Relaxed structures from a DFT study of Ge on Ni's site at the 1/2⟨110⟩ edge dislocation in Ni (Fm-3m)

They can include metastable forms and reference structures, such as a clean host or a free molecule. Learned potentials proposed many of the starting structures, and made any amorphous part.

The defect in the dipole's cell (GeNi743, net moment 476 μB), relaxed in RPBE with the first 502 atoms held:
744
Lattice="39.1815 0 0 0.065 24.6281 2.177 0 0 8.7077" pbc="T T T"
Ni 13.014 1.258 0.639
Ni 28.683 6.847 0.636
Ni 23.668 6.92 0.636
Ni 26.174 6.865 0.636
Ni 31.193 6.863 0.636
Ni 33.701 6.915 0.635
Ni 21.172 7.009 0.636
Ni 36.202 7.001 0.634
Ni 18.698 7.128 0.649
Ni 38.684 7.111 0.64
Ni 26.06 0.731 0.725
Ni 28.665 0.705 0.728
Ni 31.269 0.728 0.726
Ni 23.46 0.802 0.715
Ni 33.866 0.796 0.716
Ni 20.858 0.911 0.698
Ni 36.464 0.9 0.699
Ni 18.248 1.038 0.679
Ni 39.068 1.021 0.682
Ni 15.633 1.165 0.658
Ni 1.95 7.242 0.672
Ni 16.267 7.271 0.694
Ni 4.35 7.377 0.751
Ni 13.881 7.39 0.792
Ni 6.726 7.414 0.866
Ni 9.112 7.386 0.933
Ni 11.504 7.396 0.901
Ni 17.029 3.124 1.344
Ni 3.725 3.226 1.322
Ni 14.4 3.247 1.309
Ni 6.372 3.305 1.284
Ni 9.052 3.316 1.261
Ni 11.738 3.307 1.273
Ni 25.069 15.135 1.347
Ni 24.807 2.797 1.403
Ni 27.382 2.752 1.409
Ni 29.956 2.751 1.409
Ni 32.53 2.794 1.404
Ni 22.227 2.881 1.39
Ni 35.106 2.874 1.392
Ni 19.637 2.994 1.37
Ni 37.691 2.981 1.375
Ni 1.107 3.103 1.352
Ni 24.971 8.947 1.364
Ni 27.45 8.913 1.356
Ni 29.931 8.911 1.356
Ni 32.411 8.943 1.363
Ni 22.498 9.021 1.375
Ni 34.887 9.013 1.372
Ni 20.04 9.131 1.393
Ni 37.35 9.117 1.386
Ni 0.614 9.246 1.412
Ni 17.6 9.268 1.424
Ni 32.336 15.127 1.351
Ni 22.64 15.215 1.405
Ni 34.765 15.207 1.408
Ni 20.211 15.354 1.45
Ni 15.171 9.404 1.471
Ni 12.743 9.474 1.529
Ni 17.768 15.489 1.479
Ni 7.706 5.32 1.839
Ni 10.4 5.315 1.826
Ni 4.979 5.29 1.928
Ni 13.115 5.297 1.888
Ni 28.704 17.22 1.934
Ni 18.449 5.08 2.047
Ni 2.304 5.186 2.016
Ni 15.824 5.208 1.991
Ni 26.314 17.205 1.98
Ni 31.092 17.194 1.988
Ni 26.131 4.813 2.101
Ni 28.675 4.793 2.104
Ni 31.219 4.811 2.102
Ni 23.583 4.872 2.093
Ni 33.765 4.868 2.095
Ni 21.026 4.964 2.076
Ni 36.318 4.956 2.081
Ni 38.884 5.065 2.058
Ni 23.775 11.042 2.103
Ni 26.235 10.99 2.083
Ni 28.695 10.974 2.074
Ni 31.156 10.986 2.083
Ni 33.618 11.035 2.101
Ni 21.322 11.14 2.126
Ni 36.073 11.129 2.122
Ni 23.938 17.223 2.092
Ni 33.468 17.216 2.102
Ni 18.88 11.273 2.152
Ni 16.441 11.41 2.183
Ni 21.547 17.353 2.184
Ni 19.109 17.493 2.223
Ni 27.405 23.308 2.239
Ni 30.05 23.306 2.238
Ni 24.772 23.355 2.228
Ni 32.679 23.351 2.227
Ni 35.293 23.446 2.207
Ni 22.154 23.455 2.208
Ni 19.539 23.582 2.188
Ni 16.931 23.709 2.169
Ni 16.941 1.103 2.846
Ni 14.324 1.217 2.825
Ni 29.938 6.85 2.813
Ni 24.92 6.888 2.813
Ni 27.428 6.852 2.813
Ni 32.447 6.885 2.813
Ni 22.418 6.961 2.812
Ni 34.953 6.954 2.812
Ni 19.931 7.065 2.817
Ni 37.446 7.053 2.812
Ni 0.732 7.174 2.829
Ni 17.476 7.196 2.843
Ni 27.479 13.049 2.788
Ni 29.92 13.046 2.789
Ni 25.035 13.074 2.814
Ni 32.365 13.067 2.815
Ni 34.812 13.142 2.85
Ni 22.589 13.151 2.85
Ni 27.362 0.712 2.904
Ni 29.968 0.711 2.905
Ni 24.76 0.761 2.898
Ni 32.568 0.757 2.899
Ni 35.164 0.845 2.885
Ni 22.16 0.853 2.884
Ni 19.554 0.973 2.865
Ni 37.765 0.959 2.868
Ni 3.156 7.313 2.882
Ni 15.07 7.342 2.914
Ni 20.15 13.279 2.883
Ni 17.709 13.417 2.911
Ni 5.539 7.412 2.986
Ni 12.693 7.405 3.028
Ni 20.642 19.477 3.014
Ni 18.051 19.599 2.978
Ni 7.917 7.398 3.088
Ni 10.31 7.385 3.107
Ni 34.149 19.347 3.078
Ni 23.295 19.355 3.089
Ni 26.022 19.294 3.191
Ni 28.723 19.287 3.222
Ni 31.426 19.287 3.182
Ni 7.709 3.316 3.446
Ni 10.396 3.313 3.439
Ni 38.988 3.041 3.541
Ni 18.335 3.058 3.535
Ni 2.413 3.166 3.515
Ni 15.718 3.189 3.505
Ni 5.044 3.275 3.48
Ni 13.074 3.287 3.467
Ni 26.21 8.926 3.536
Ni 28.69 8.908 3.532
Ni 31.171 8.923 3.536
Ni 23.733 8.979 3.546
Ni 33.65 8.973 3.544
Ni 26.282 15.124 3.499
Ni 28.702 15.123 3.478
Ni 31.123 15.117 3.502
Ni 28.669 2.746 3.586
Ni 23.518 2.835 3.574
Ni 26.095 2.769 3.584
Ni 31.243 2.767 3.585
Ni 33.817 2.83 3.576
Ni 20.934 2.935 3.558
Ni 36.397 2.925 3.561
Ni 21.267 9.072 3.56
Ni 36.121 9.061 3.555
Ni 18.818 9.197 3.583
Ni 38.576 9.179 3.574
Ni 16.385 9.34 3.623
Ni 23.854 15.164 3.553
Ni 33.551 15.156 3.557
Ni 21.427 15.282 3.606
Ni 35.98 15.273 3.609
Ni 18.992 15.424 3.644
Ni 13.957 9.45 3.677
Ni 16.54 15.546 3.665
Ni 32.739 21.32 3.747
Ni 22.068 21.431 3.714
Ni 35.373 21.423 3.711
Ni 19.453 21.563 3.685
Ni 16.857 21.684 3.663
Ni 24.708 21.325 3.751
Ni 27.382 21.292 3.781
Ni 30.07 21.288 3.779
Ni 9.055 5.318 4.001
Ni 11.751 5.312 4.023
Ni 6.346 5.315 4.052
Ni 14.48 5.262 4.12
Ni 27.507 17.217 4.121
Ni 29.9 17.211 4.126
Ni 19.742 5.019 4.241
Ni 37.598 5.008 4.248
Ni 0.997 5.125 4.218
Ni 17.145 5.144 4.201
Ni 3.63 5.245 4.156
Ni 25.125 17.199 4.21
Ni 32.28 17.189 4.22
Ni 24.858 4.838 4.275
Ni 27.404 4.798 4.28
Ni 29.947 4.797 4.28
Ni 32.491 4.835 4.277
Ni 22.306 4.915 4.263
Ni 35.04 4.909 4.266
Ni 25.005 11.011 4.269
Ni 27.465 10.979 4.253
Ni 29.926 10.977 4.254
Ni 32.387 11.005 4.269
Ni 22.548 11.086 4.291
Ni 34.847 11.077 4.288
Ni 20.1 11.204 4.315
Ni 37.297 11.19 4.31
Ni 17.661 11.343 4.344
Ni 22.747 17.28 4.322
Ni 34.66 17.274 4.329
Ni 15.63 23.765 4.337
Ni 15.22 11.467 4.377
Ni 20.335 17.426 4.386
Ni 17.874 17.554 4.407
Ni 26.086 23.325 4.412
Ni 28.728 23.302 4.417
Ni 31.367 23.322 4.411
Ni 23.463 23.399 4.395
Ni 33.986 23.393 4.394
Ni 20.846 23.517 4.375
Ni 36.598 23.506 4.375
Ni 18.234 23.647 4.355
Ni 18.248 1.038 5.032
Ni 39.068 1.021 5.036
Ni 15.633 1.165 5.012
Ni 13.014 1.258 4.993
Ni 28.683 6.847 4.99
Ni 23.668 6.92 4.989
Ni 26.174 6.865 4.99
Ni 31.193 6.863 4.99
Ni 33.701 6.915 4.989
Ni 21.172 7.009 4.99
Ni 36.202 7.001 4.988
Ni 18.698 7.128 5.003
Ni 38.684 7.111 4.994
Ni 1.95 7.242 5.026
Ni 16.267 7.271 5.048
Ni 28.699 13.046 4.962
Ni 23.811 13.104 5.009
Ni 26.257 13.056 4.975
Ni 31.142 13.051 4.976
Ni 33.589 13.097 5.01
Ni 21.369 13.211 5.044
Ni 36.033 13.2 5.043
Ni 26.06 0.731 5.079
Ni 28.665 0.706 5.082
Ni 31.269 0.728 5.08
Ni 23.46 0.802 5.069
Ni 33.866 0.796 5.069
Ni 20.858 0.911 5.052
Ni 36.464 0.9 5.053
Ni 4.35 7.376 5.105
Ni 13.881 7.39 5.146
Ni 18.93 13.349 5.075
Ni 16.486 13.479 5.1
Ni 16.768 19.653 5.144
Ni 6.726 7.414 5.22
Ni 21.957 19.413 5.221
Ni 35.48 19.403 5.214
Ni 19.341 19.54 5.171
Ni 9.112 7.386 5.287
Ni 11.504 7.395 5.255
Ni 24.656 19.314 5.321
Ni 32.793 19.306 5.309
Ni 27.377 19.29 5.393
Ni 30.069 19.285 5.389
Ni 6.372 3.305 5.638
Ni 9.051 3.316 5.615
Ni 11.738 3.307 5.626
Ni 22.227 2.881 5.744
Ni 35.106 2.874 5.746
Ni 19.637 2.994 5.724
Ni 37.691 2.981 5.728
Ni 1.107 3.103 5.706
Ni 17.029 3.124 5.698
Ni 3.725 3.226 5.675
Ni 14.4 3.247 5.663
Ni 24.971 8.947 5.717
Ni 27.45 8.913 5.71
Ni 29.931 8.911 5.71
Ni 32.411 8.943 5.716
Ni 22.498 9.021 5.729
Ni 34.887 9.013 5.726
Ni 20.04 9.131 5.746
Ni 37.35 9.117 5.739
Ni 25.069 15.135 5.701
Ni 27.492 15.124 5.66
Ni 29.911 15.119 5.662
Ni 32.336 15.127 5.705
Ni 24.807 2.797 5.757
Ni 27.382 2.752 5.762
Ni 29.956 2.751 5.763
Ni 32.53 2.794 5.758
Ni 0.614 9.246 5.765
Ni 17.6 9.268 5.778
Ni 15.171 9.404 5.825
Ni 22.64 15.215 5.758
Ni 34.765 15.207 5.761
Ni 20.211 15.354 5.804
Ni 17.768 15.489 5.833
Ni 18.153 21.625 5.85
Ni 12.743 9.474 5.883
Ni 26.041 21.301 5.946
Ni 31.409 21.295 5.943
Ni 23.384 21.371 5.908
Ni 34.06 21.365 5.905
Ni 20.758 21.497 5.875
Ni 28.726 21.289 5.962
Ni 7.706 5.32 6.193
Ni 10.4 5.315 6.18
Ni 13.115 5.297 6.241
Ni 15.824 5.208 6.345
Ni 4.98 5.29 6.282
Ni 26.314 17.205 6.333
Ni 28.704 17.22 6.288
Ni 31.092 17.194 6.342
Ni 23.583 4.872 6.447
Ni 33.765 4.868 6.449
Ni 21.026 4.964 6.43
Ni 36.318 4.956 6.435
Ni 18.449 5.08 6.401
Ni 38.884 5.065 6.412
Ni 2.304 5.186 6.37
Ni 26.235 10.99 6.437
Ni 28.695 10.974 6.428
Ni 31.156 10.986 6.437
Ni 23.938 17.223 6.446
Ni 26.131 4.813 6.455
Ni 28.675 4.793 6.458
Ni 31.219 4.811 6.456
Ni 23.775 11.042 6.457
Ni 33.618 11.035 6.455
Ni 21.322 11.14 6.479
Ni 36.073 11.129 6.476
Ni 18.88 11.273 6.506
Ni 16.441 11.41 6.537
Ni 33.468 17.216 6.456
Ni 21.547 17.353 6.537
Ni 19.539 23.582 6.542
Ni 16.931 23.709 6.523
Ni 19.109 17.493 6.577
Ni 27.405 23.308 6.593
Ni 30.05 23.306 6.592
Ni 24.772 23.355 6.582
Ni 32.679 23.351 6.581
Ni 35.293 23.446 6.561
Ni 22.154 23.455 6.562
Ni 27.479 13.049 7.142
Ni 29.92 13.046 7.142
Ni 35.164 0.845 7.239
Ni 22.16 0.853 7.238
Ni 19.554 0.973 7.219
Ni 37.765 0.959 7.222
Ni 16.941 1.103 7.2
Ni 14.324 1.217 7.179
Ni 29.938 6.85 7.167
Ni 24.92 6.888 7.167
Ni 27.428 6.852 7.167
Ni 32.447 6.885 7.167
Ni 22.418 6.961 7.166
Ni 34.953 6.954 7.166
Ni 19.931 7.065 7.171
Ni 37.446 7.053 7.167
Ni 0.732 7.174 7.183
Ni 17.476 7.196 7.197
Ni 3.156 7.313 7.236
Ni 25.035 13.074 7.168
Ni 32.365 13.067 7.169
Ni 34.812 13.142 7.204
Ni 22.589 13.151 7.204
Ni 20.15 13.279 7.237
Ni 27.362 0.712 7.258
Ni 29.968 0.711 7.259
Ni 24.76 0.761 7.252
Ni 32.568 0.757 7.253
Ni 15.07 7.342 7.268
Ni 5.539 7.412 7.34
Ni 17.709 13.417 7.265
Ni 18.051 19.599 7.332
Ni 7.917 7.398 7.442
Ni 12.694 7.405 7.382
Ni 34.149 19.347 7.432
Ni 23.294 19.354 7.442
Ni 20.642 19.477 7.368
Ni 10.31 7.385 7.461
Ni 26.022 19.294 7.545
Ni 31.426 19.287 7.536
Ni 28.723 19.288 7.576
Ni 5.044 3.275 7.834
Ni 7.709 3.316 7.8
Ni 10.396 3.314 7.793
Ni 13.074 3.287 7.821
Ni 28.702 15.123 7.833
Ni 28.669 2.746 7.94
Ni 23.518 2.835 7.928
Ni 26.095 2.769 7.938
Ni 31.243 2.767 7.939
Ni 33.817 2.83 7.93
Ni 20.934 2.935 7.912
Ni 36.397 2.925 7.915
Ni 38.988 3.041 7.895
Ni 18.335 3.058 7.889
Ni 2.413 3.167 7.869
Ni 15.718 3.19 7.859
Ni 26.21 8.926 7.89
Ni 28.69 8.908 7.886
Ni 31.171 8.923 7.89
Ni 23.733 8.979 7.9
Ni 33.65 8.973 7.898
Ni 21.267 9.072 7.914
Ni 36.121 9.061 7.909
Ni 18.818 9.197 7.937
Ni 38.576 9.179 7.928
Ni 26.282 15.124 7.853
Ni 31.123 15.117 7.856
Ni 23.854 15.164 7.907
Ni 33.551 15.156 7.911
Ni 16.385 9.34 7.977
Ni 13.957 9.45 8.031
Ni 21.427 15.282 7.961
Ni 35.98 15.273 7.963
Ni 18.992 15.424 7.998
Ni 16.54 15.546 8.019
Ni 19.453 21.563 8.038
Ni 16.857 21.684 8.016
Ni 24.707 21.325 8.105
Ni 27.382 21.292 8.135
Ni 30.069 21.288 8.133
Ni 32.739 21.32 8.101
Ni 22.068 21.431 8.067
Ni 35.373 21.423 8.065
Ni 6.346 5.315 8.406
Ni 9.054 5.318 8.355
Ni 11.751 5.312 8.377
Ni 3.63 5.245 8.51
Ni 14.48 5.262 8.474
Ni 27.507 17.217 8.475
Ni 29.901 17.211 8.48
Ni 24.858 4.838 8.629
Ni 27.404 4.798 8.634
Ni 29.947 4.797 8.635
Ni 32.491 4.835 8.631
Ni 22.306 4.915 8.617
Ni 35.04 4.909 8.62
Ni 19.742 5.019 8.595
Ni 37.598 5.008 8.602
Ni 0.997 5.125 8.572
Ni 17.145 5.144 8.556
Ni 25.005 11.011 8.623
Ni 27.465 10.979 8.608
Ni 29.926 10.976 8.608
Ni 32.387 11.005 8.623
Ni 22.548 11.086 8.645
Ni 34.847 11.077 8.642
Ni 25.125 17.2 8.564
Ni 32.28 17.189 8.575
Ni 20.1 11.204 8.669
Ni 37.297 11.19 8.664
Ni 17.661 11.343 8.698
Ni 15.22 11.467 8.731
Ni 22.747 17.28 8.676
Ni 34.66 17.274 8.683
Ni 20.335 17.426 8.74
Ni 23.463 23.399 8.749
Ni 33.986 23.393 8.749
Ni 20.846 23.517 8.729
Ni 36.598 23.506 8.729
Ni 18.234 23.647 8.709
Ni 15.63 23.765 8.691
Ni 17.874 17.554 8.761
Ni 26.086 23.325 8.766
Ni 28.728 23.303 8.771
Ni 31.367 23.322 8.765
Ni 28.699 13.046 9.315
Ni 26.258 13.056 9.329
Ni 31.142 13.051 9.331
Ni 23.811 13.104 9.363
Ni 33.589 13.097 9.364
Ni 21.369 13.211 9.398
Ni 36.033 13.2 9.397
Ni 18.93 13.349 9.429
Ni 16.486 13.479 9.454
Ni 19.341 19.54 9.525
Ni 16.768 19.653 9.498
Ni 21.957 19.413 9.576
Ni 35.48 19.403 9.569
Ni 24.656 19.314 9.675
Ni 27.377 19.289 9.747
Ni 30.069 19.285 9.744
Ni 32.793 19.306 9.663
Ni 27.492 15.124 10.014
Ni 29.911 15.119 10.016
Ni 20.758 21.497 10.229
Ni 18.153 21.625 10.204
Ni 26.041 21.301 10.3
Ni 28.726 21.289 10.316
Ni 31.409 21.295 10.297
Ni 23.384 21.371 10.262
Ni 34.06 21.365 10.259
Ni 5.108 1.246 0.643
Ni 7.734 1.297 0.63
Ni 10.38 1.3 0.629
Ni 2.494 1.145 0.663
Ni 3.046 9.381 1.454
Ni 5.475 9.471 1.51
Ni 37.194 15.341 1.452
Ni 0.455 15.471 1.479
Ni 2.914 15.578 1.493
Ni 5.385 15.64 1.501
Ni 15.309 15.595 1.495
Ni 7.881 15.677 1.509
Ni 10.359 15.692 1.512
Ni 12.837 15.662 1.505
Ni 7.901 9.485 1.558
Ni 10.321 9.479 1.565
Ni 38.518 11.255 2.146
Ni 6.521 23.873 2.141
Ni 9.124 23.902 2.139
Ni 11.729 23.88 2.142
Ni 1.776 11.388 2.175
Ni 4.219 11.495 2.209
Ni 6.668 11.548 2.243
Ni 13.998 11.509 2.218
Ni 35.862 17.345 2.189
Ni 38.302 17.478 2.225
Ni 1.593 17.591 2.234
Ni 16.632 17.608 2.233
Ni 4.084 17.68 2.233
Ge 6.609 17.741 2.233
Ni 11.636 17.743 2.233
Ni 14.136 17.693 2.233
Ni 9.137 17.759 2.233
Ni 37.902 23.568 2.189
Ni 1.325 23.691 2.171
Ni 3.923 23.8 2.153
Ni 14.33 23.814 2.152
Ni 9.111 11.556 2.262
Ni 11.552 11.55 2.251
Ni 1.19 1.083 2.85
Ni 3.801 1.2 2.83
Ni 6.419 1.278 2.812
Ni 9.056 1.303 2.805
Ni 11.699 1.285 2.81
Ni 37.252 13.266 2.881
Ni 0.511 13.399 2.908
Ni 2.961 13.514 2.93
Ni 15.26 13.531 2.934
Ni 5.294 19.779 2.949
Ni 7.86 19.822 2.945
Ni 10.398 19.811 2.943
Ni 12.941 19.774 2.947
Ni 5.419 13.588 2.952
Ni 7.881 13.621 2.969
Ni 10.342 13.626 2.969
Ni 12.803 13.599 2.956
Ni 36.79 19.465 3.01
Ni 0.192 19.584 2.978
Ni 2.75 19.687 2.959
Ni 15.49 19.701 2.958
Ni 1.832 9.314 3.608
Ni 38.414 15.409 3.645
Ni 3.969 21.772 3.648
Ni 6.55 21.838 3.636
Ni 11.701 21.842 3.639
Ni 14.275 21.78 3.647
Ni 9.13 21.867 3.637
Ni 4.26 9.436 3.658
Ni 6.689 9.486 3.715
Ni 9.111 9.481 3.744
Ni 11.531 9.48 3.729
Ni 1.684 15.531 3.664
Ni 4.149 15.617 3.681
Ni 14.073 15.634 3.678
Ni 6.633 15.664 3.696
Ni 9.121 15.691 3.695
Ni 11.597 15.684 3.686
Ni 37.982 21.549 3.684
Ni 1.391 21.668 3.664
Ni 0.557 11.322 4.337
Ni 2.624 23.748 4.339
Ni 5.221 23.842 4.323
Ni 7.822 23.894 4.316
Ni 10.428 23.897 4.318
Ni 13.031 23.853 4.323
Ni 2.997 11.448 4.368
Ni 5.443 11.529 4.404
Ni 12.774 11.536 4.413
Ni 7.89 11.556 4.433
Ni 10.331 11.556 4.437
Ni 37.076 17.414 4.389
Ni 0.355 17.538 4.409
Ni 2.845 17.641 4.412
Ni 5.346 17.713 4.421
Ni 12.885 17.723 4.41
Ni 15.386 17.655 4.41
Ni 7.872 17.753 4.421
Ni 10.378 17.757 4.411
Ni 39.204 23.631 4.357
Ni 2.495 1.144 5.017
Ni 5.108 1.246 4.997
Ni 7.734 1.297 4.984
Ni 10.379 1.299 4.983
Ni 38.472 13.333 5.072
Ni 1.735 13.461 5.097
Ni 4.19 13.559 5.119
Ni 6.651 13.608 5.144
Ni 9.111 13.629 5.149
Ni 11.572 13.618 5.141
Ni 14.032 13.571 5.122
Ni 1.475 19.637 5.143
Ni 4.026 19.73 5.127
Ni 14.214 19.742 5.129
Ni 6.578 19.795 5.125
Ni 9.127 19.815 5.118
Ni 11.668 19.797 5.121
Ni 38.087 19.525 5.168
Ni 3.046 9.381 5.808
Ni 37.195 15.342 5.806
Ni 0.456 15.472 5.833
Ni 2.917 15.581 5.849
Ni 15.309 15.595 5.849
Ni 2.683 21.72 5.832
Ni 15.565 21.736 5.831
Ni 5.261 21.805 5.814
Ni 12.987 21.816 5.819
Ni 7.839 21.853 5.808
Ni 10.413 21.857 5.814
Ni 5.475 9.471 5.864
Ni 7.901 9.486 5.912
Ni 10.321 9.48 5.919
Ni 5.392 15.655 5.863
Ni 7.875 15.691 5.87
Ni 10.357 15.694 5.867
Ni 12.836 15.663 5.859
Ni 36.68 21.485 5.874
Ni 0.098 21.61 5.851
Ni 38.518 11.255 6.499
Ni 1.776 11.388 6.529
Ni 35.861 17.345 6.542
Ni 37.902 23.568 6.543
Ni 1.324 23.691 6.525
Ni 3.923 23.798 6.507
Ni 14.33 23.814 6.506
Ni 6.521 23.872 6.495
Ni 9.124 23.9 6.493
Ni 11.73 23.881 6.497
Ni 4.22 11.497 6.562
Ni 6.667 11.549 6.597
Ni 13.998 11.509 6.572
Ni 9.111 11.559 6.615
Ni 11.552 11.55 6.604
Ni 38.302 17.478 6.579
Ni 1.597 17.592 6.587
Ni 16.633 17.608 6.587
Ni 4.092 17.68 6.587
Ni 6.609 17.737 6.586
Ni 11.633 17.743 6.586
Ni 14.136 17.693 6.587
Ni 9.127 17.758 6.586
Ni 1.19 1.083 7.204
Ni 3.801 1.2 7.184
Ni 6.419 1.278 7.166
Ni 9.056 1.303 7.159
Ni 11.699 1.285 7.163
Ni 37.252 13.266 7.235
Ni 0.511 13.398 7.262
Ni 2.959 13.514 7.284
Ni 15.261 13.531 7.288
Ni 5.418 13.591 7.309
Ni 7.883 13.624 7.325
Ni 10.344 13.626 7.323
Ni 12.803 13.599 7.309
Ni 0.193 19.583 7.331
Ni 2.753 19.685 7.311
Ni 15.49 19.701 7.312
Ni 5.304 19.763 7.295
Ni 7.852 19.806 7.291
Ni 10.396 19.809 7.296
Ni 12.94 19.774 7.301
Ni 36.79 19.465 7.364
Ni 1.832 9.315 7.962
Ni 4.26 9.436 8.012
Ni 38.414 15.409 7.998
Ni 1.684 15.529 8.019
Ni 4.151 15.62 8.031
Ni 14.074 15.634 8.031
Ni 6.633 15.672 8.035
Ni 9.119 15.694 8.045
Ni 11.597 15.682 8.04
Ni 37.982 21.549 8.038
Ni 1.394 21.666 8.018
Ni 3.976 21.766 7.999
Ni 6.55 21.839 7.984
Ni 11.698 21.841 7.993
Ni 14.275 21.78 8.001
Ni 9.123 21.86 7.988
Ni 6.689 9.486 8.068
Ni 9.111 9.481 8.098
Ni 11.531 9.481 8.083
Ni 0.556 11.322 8.69
Ni 2.997 11.448 8.722
Ni 37.076 17.414 8.743
Ni 39.205 23.63 8.711
Ni 2.625 23.747 8.693
Ni 5.221 23.842 8.677
Ni 7.822 23.893 8.67
Ni 10.427 23.896 8.671
Ni 13.03 23.852 8.677
Ni 5.444 11.528 8.758
Ni 12.775 11.536 8.767
Ni 7.89 11.555 8.787
Ni 10.332 11.556 8.79
Ni 0.355 17.537 8.762
Ni 2.844 17.638 8.763
Ni 5.346 17.713 8.751
Ni 12.885 17.722 8.763
Ni 15.386 17.654 8.764
Ni 7.872 17.752 8.751
Ni 10.378 17.754 8.762
Ni 38.472 13.333 9.426
Ni 1.733 13.46 9.45
Ni 4.185 13.552 9.471
Ni 6.65 13.609 9.493
Ni 9.115 13.623 9.501
Ni 11.574 13.617 9.495
Ni 14.033 13.571 9.476
Ni 38.088 19.525 9.522
Ni 1.474 19.636 9.498
Ni 4.024 19.733 9.477
Ni 14.214 19.742 9.482
Ni 6.578 19.804 9.462
Ni 9.129 19.818 9.468
Ni 11.668 19.795 9.476
Ni 36.68 21.485 10.227
Ni 0.099 21.609 10.204
Ni 2.685 21.72 10.186
Ni 15.565 21.736 10.185
Ni 5.263 21.809 10.171
Ni 12.986 21.816 10.172
Ni 7.837 21.857 10.165
Ni 10.411 21.857 10.168
